Relaxed structures from a DFT study of SiH3CH3 adsorbed on Sc/Si-terminated ScSi(010) (axes c < a < b)

They can include metastable forms and reference structures, such as a clean host or a free molecule. Learned potentials proposed many of the starting structures, and made any amorphous part.

A slab (CH6Sc32Si33), relaxed in rev-vdW-DF2 with the first 32 atoms held:
72
Lattice="10.8048 0 0 -0.896 10.7675 0 0 0 25" pbc="T T F"
Sc 0.619 0.673 6
Sc 6.022 0.673 6
Sc 3.096 3.365 6
Sc 8.499 3.365 6
Sc 0.171 6.057 6
Sc 5.574 6.057 6
Sc 2.648 8.749 6
Sc 8.051 8.749 6
Si 3.321 0.673 6.562
Si 8.723 0.673 6.562
Si 0.395 3.365 6.562
Si 5.798 3.365 6.562
Si 2.873 6.057 6.562
Si 8.275 6.057 6.562
Si -0.053 8.749 6.562
Si 5.35 8.749 6.562
Si 4.559 2.019 8.182
Si 9.961 2.019 8.182
Si 1.634 4.711 8.182
Si 7.036 4.711 8.182
Si 4.111 7.403 8.182
Si 9.514 7.403 8.182
Si 1.186 10.095 8.182
Si 6.588 10.095 8.182
Sc 1.858 2.019 8.744
Sc 7.26 2.019 8.744
Sc 4.335 4.711 8.744
Sc 9.738 4.711 8.744
Sc 1.41 7.403 8.744
Sc 6.812 7.403 8.744
Sc 3.887 10.095 8.744
Sc 9.289 10.095 8.744
Sc 4.554 2.048 10.95
Sc 9.975 2.008 10.945
Sc 7.024 4.723 10.945
Sc 4.128 7.392 10.912
Sc 1.174 10.111 10.912
Sc 6.618 10.092 10.949
Sc 1.638 4.679 10.952
Sc 9.482 7.404 10.952
Si 1.361 7.35 11.431
Si 3.936 10.148 11.43
Si 1.875 2.012 11.537
Si 7.263 2.022 11.485
Si 4.32 4.719 11.542
Si 9.739 4.713 11.498
Si 6.804 7.419 11.536
Si 9.3 10.08 11.542
Si 2.652 8.751 12.771
Si 6.038 0.691 13.136
Si 0.616 0.682 13.15
Si 3.099 3.353 13.23
Si 8.499 3.365 13.159
Si 0.154 6.038 13.16
Si 5.583 6.054 13.15
Si 8.039 8.751 13.23
Sc 8.718 0.685 13.597
Sc 0.387 3.368 13.597
Sc 5.81 3.361 13.597
Sc 8.278 6.049 13.598
Sc 3.332 0.501 13.714
Sc 2.874 6.216 13.698
Sc 5.18 8.746 13.712
Sc 0.108 8.763 13.7
H 3.819 7.496 15.067
H 1.303 9.815 15.061
H 3.585 9.775 15.149
Si 2.479 8.564 15.297
C 2.479 8.544 17.208
H 1.913 7.679 17.588
H 3.509 8.483 17.592
H 2.013 9.462 17.598

A slab (CH6Sc32Si33), relaxed in rev-vdW-DF2 with the first 32 atoms held:
72
Lattice="10.8048 0 0 -0.896 10.7675 0 0 0 25" pbc="T T F"
Sc 0.619 0.673 6
Sc 6.022 0.673 6
Sc 3.096 3.365 6
Sc 8.499 3.365 6
Sc 0.171 6.057 6
Sc 5.574 6.057 6
Sc 2.648 8.749 6
Sc 8.051 8.749 6
Si 3.321 0.673 6.562
Si 8.723 0.673 6.562
Si 0.395 3.365 6.562
Si 5.798 3.365 6.562
Si 2.873 6.057 6.562
Si 8.275 6.057 6.562
Si -0.053 8.749 6.562
Si 5.35 8.749 6.562
Si 4.559 2.019 8.182
Si 9.961 2.019 8.182
Si 1.634 4.711 8.182
Si 7.036 4.711 8.182
Si 4.111 7.403 8.182
Si 9.514 7.403 8.182
Si 1.186 10.095 8.182
Si 6.588 10.095 8.182
Sc 1.858 2.019 8.744
Sc 7.26 2.019 8.744
Sc 4.335 4.711 8.744
Sc 9.738 4.711 8.744
Sc 1.41 7.403 8.744
Sc 6.812 7.403 8.744
Sc 3.887 10.095 8.744
Sc 9.289 10.095 8.744
Sc 4.557 2.007 10.934
Sc 9.964 2.03 10.934
Sc 1.623 4.708 10.934
Sc 7.02 4.708 10.938
Sc 4.11 7.387 10.938
Sc 9.514 7.418 10.938
Sc 1.197 10.098 10.934
Sc 6.604 10.096 10.938
Si 1.858 2.018 11.489
Si 7.26 2.018 11.498
Si 4.328 4.703 11.485
Si 9.725 4.721 11.508
Si 1.409 7.403 11.498
Si 6.812 7.402 11.515
Si 3.898 10.083 11.508
Si 9.296 10.101 11.486
Si 0.622 0.676 13.15
Si 6.025 0.666 13.151
Si 3.093 3.361 13.152
Si 8.495 3.369 13.152
Si 5.538 6.018 13.153
Si 0.164 6.059 13.151
Si 2.654 8.745 13.152
Si 8.087 8.787 13.155
Sc 3.316 0.677 13.578
Sc 8.729 0.68 13.58
Sc 0.4 3.36 13.578
Sc 5.791 3.355 13.578
Sc 2.864 6.049 13.578
Sc 8.229 6.096 13.648
Sc 5.394 8.706 13.648
Sc -0.046 8.755 13.58
H 8.024 6.276 15.578
H 5.605 8.531 15.579
Si 6.809 7.398 15.766
H 5.169 5.609 16.409
H 7.664 8.318 16.599
C 5.806 6.316 16.966
H 6.474 5.732 17.616
H 5.152 6.937 17.598

A slab (CH6Sc32Si33), relaxed in rev-vdW-DF2 with the first 32 atoms held:
72
Lattice="10.8048 0 0 -0.896 10.7675 0 0 0 25" pbc="T T F"
Sc 0.619 0.673 6
Sc 6.022 0.673 6
Sc 3.096 3.365 6
Sc 8.499 3.365 6
Sc 0.171 6.057 6
Sc 5.574 6.057 6
Sc 2.648 8.749 6
Sc 8.051 8.749 6
Si 3.321 0.673 6.562
Si 8.723 0.673 6.562
Si 0.395 3.365 6.562
Si 5.798 3.365 6.562
Si 2.873 6.057 6.562
Si 8.275 6.057 6.562
Si -0.053 8.749 6.562
Si 5.35 8.749 6.562
Si 4.559 2.019 8.182
Si 9.961 2.019 8.182
Si 1.634 4.711 8.182
Si 7.036 4.711 8.182
Si 4.111 7.403 8.182
Si 9.514 7.403 8.182
Si 1.186 10.095 8.182
Si 6.588 10.095 8.182
Sc 1.858 2.019 8.744
Sc 7.26 2.019 8.744
Sc 4.335 4.711 8.744
Sc 9.738 4.711 8.744
Sc 1.41 7.403 8.744
Sc 6.812 7.403 8.744
Sc 3.887 10.095 8.744
Sc 9.289 10.095 8.744
Sc 4.558 2.003 10.938
Sc 9.962 2.034 10.938
Sc 1.645 4.714 10.934
Sc 7.052 4.713 10.938
Sc 4.109 7.391 10.934
Sc 9.516 7.413 10.934
Sc 1.175 10.091 10.934
Sc 6.572 10.092 10.937
Si 1.857 2.019 11.498
Si 7.26 2.019 11.514
Si 4.346 4.7 11.508
Si 9.744 4.717 11.486
Si 1.41 7.402 11.489
Si 6.812 7.402 11.498
Si 3.88 10.086 11.485
Si 9.277 10.104 11.508
Si 5.986 0.635 13.152
Si 0.612 0.676 13.152
Si 3.102 3.361 13.152
Si 8.535 3.403 13.156
Si 0.174 6.06 13.15
Si 5.577 6.05 13.151
Si 2.645 8.745 13.152
Si 8.047 8.753 13.151
Sc 3.312 0.665 13.578
Sc 8.676 0.712 13.648
Sc 5.842 3.323 13.647
Sc 0.403 3.372 13.58
Sc 2.868 6.061 13.578
Sc 8.281 6.064 13.58
Sc -0.049 8.744 13.578
Sc 5.343 8.74 13.578
H 8.455 0.876 15.579
H 6.059 3.155 15.578
Si 7.25 2.008 15.766
H 5.587 0.235 16.391
H 8.109 2.916 16.606
C 6.23 0.931 16.956
H 6.889 0.334 17.604
H 5.582 1.554 17.589

A slab (CH6Sc32Si33), relaxed in rev-vdW-DF2 with the first 32 atoms held:
72
Lattice="10.8048 0 0 -0.896 10.7675 0 0 0 25" pbc="T T F"
Sc 0.619 0.673 6
Sc 6.022 0.673 6
Sc 3.096 3.365 6
Sc 8.499 3.365 6
Sc 0.171 6.057 6
Sc 5.574 6.057 6
Sc 2.648 8.749 6
Sc 8.051 8.749 6
Si 3.321 0.673 6.562
Si 8.723 0.673 6.562
Si 0.395 3.365 6.562
Si 5.798 3.365 6.562
Si 2.873 6.057 6.562
Si 8.275 6.057 6.562
Si -0.053 8.749 6.562
Si 5.35 8.749 6.562
Si 4.559 2.019 8.182
Si 9.961 2.019 8.182
Si 1.634 4.711 8.182
Si 7.036 4.711 8.182
Si 4.111 7.403 8.182
Si 9.514 7.403 8.182
Si 1.186 10.095 8.182
Si 6.588 10.095 8.182
Sc 1.858 2.019 8.744
Sc 7.26 2.019 8.744
Sc 4.335 4.711 8.744
Sc 9.738 4.711 8.744
Sc 1.41 7.403 8.744
Sc 6.812 7.403 8.744
Sc 3.887 10.095 8.744
Sc 9.289 10.095 8.744
Sc 4.559 2.019 10.932
Sc 9.962 2.018 10.938
Sc 7.05 4.698 10.927
Sc 4.111 7.403 10.942
Sc 9.513 7.402 10.932
Sc 1.173 10.107 10.927
Sc 1.643 4.721 10.95
Sc 6.579 10.084 10.95
Si 1.86 2.034 11.501
Si 7.259 2.004 11.502
Si 4.345 4.709 11.503
Si 9.752 4.713 11.502
Si 1.406 7.413 11.504
Si 6.815 7.393 11.503
Si 3.877 10.097 11.504
Si 9.275 10.091 11.501
Si 5.604 6.028 13.121
Si 2.618 8.777 13.122
Si 0.608 0.683 13.158
Si 6.015 0.658 13.154
Si 3.104 3.379 13.155
Si 8.511 3.354 13.159
Si 0.186 6.065 13.154
Si 8.038 8.74 13.155
Sc 3.309 0.686 13.58
Sc 8.712 0.66 13.602
Sc 0.407 3.377 13.602
Sc 5.809 3.352 13.579
Sc 8.289 6.046 13.579
Sc -0.067 8.759 13.58
Sc 2.956 6.144 13.698
Sc 5.269 8.657 13.699
H 3.009 6.116 15.669
H 5.302 8.606 15.67
Si 4.157 7.359 15.889
H 5.952 5.708 16.467
H 3.246 8.198 16.746
C 5.263 6.34 17.053
H 4.659 5.68 17.693
H 5.868 6.996 17.695
